Relaxed crystal structures

Cu2CdSiTeSe3 (Cm), relaxed in HSE06:
{"group": "Cm", "cell": {"a": 8.317, "b": 8.246, "c": 6.927, "beta": 125.91}, "sites": [["Cu", "4b", 0, 0.2366, 0], ["Cd", "2a", 0.4939, 0, 0.4793], ["Si", "2a", 0.977, 0, 0.4796], ["Te", "2a", 0.3491, 0, 0.7568], ["Se", "2a", 0.8889, 0, 0.7383], ["Se", "4b", 0.3599, 0.2788, 0.228]]}

Cu2CdSiSe3S (Cm), relaxed in HSE06:
{"group": "Cm", "cell": {"a": 8.011, "b": 8.051, "c": 6.707, "beta": 126.07}, "sites": [["Cu", "4b", 0, 0.2363, 0], ["Cd", "2a", 0.4903, 0, 0.4814], ["Si", "2a", 1, 0, 0.4816], ["Se", "2a", 0.6459, 0, 0.2221], ["Se", "4b", 0.1254, 0.2226, 0.7445], ["S", "2a", 0.0927, 0, 0.2385]]}

CuHg2GaS4 (I-4), relaxed in HSE06:
{"group": "I-4", "cell": {"a": 5.649, "c": 11.103}, "sites": [["Cu", "2a", 0, 0, 0], ["Hg", "2b", 0, 0, 0.5], ["Hg", "2c", 0, 0.5, 0.25], ["Ga", "2d", 0, 0.5, 0.75], ["S", "8g", 0.2123, 0.2535, 0.8743]]}

Cu2CdSnTe2S2 (Fmm2), relaxed in HSE06:
{"group": "Fmm2", "cell": {"a": 8.351, "b": 8.464, "c": 11.658}, "sites": [["Cu", "8b", 0.25, 0.25, 0], ["Cd", "4a", 0, 0, 0.2091], ["Sn", "4a", 0, 0, 0.7199], ["Te", "8c", 0, 0.2494, 0.367], ["S", "8d", 0.2351, 0, 0.5917]]}

Cu2CdSnTe2S2 (C2), relaxed in HSE06:
{"group": "C2", "cell": {"a": 12.954, "b": 5.933, "c": 5.952, "beta": 116.1}, "sites": [["Cu", "4c", 0.2502, 0, 0.3031], ["Cd", "2a", 0, 0.5237, 0], ["Sn", "2b", 0, 0.9697, 0.5], ["Te", "4c", 0.1447, 0.2377, 0.8871], ["S", "4c", 0.1324, 0.7514, 0.3896]]}

Cu2CdSiSe3S (Pmn21), relaxed in HSE06:
{"group": "Pmn2_1", "cell": {"a": 7.975, "b": 6.718, "c": 6.533}, "sites": [["Cu", "4b", 0.2646, 0.3122, 0], ["Cd", "2a", 0, 0.8471, 1.0098], ["Si", "2a", 0, 0.1696, 0.4955], ["Se", "4b", 0.2272, 0.3391, 0.3715], ["Se", "2a", 0, 0.2054, 0.8445], ["S", "2a", 0, 0.8634, 0.4029]]}
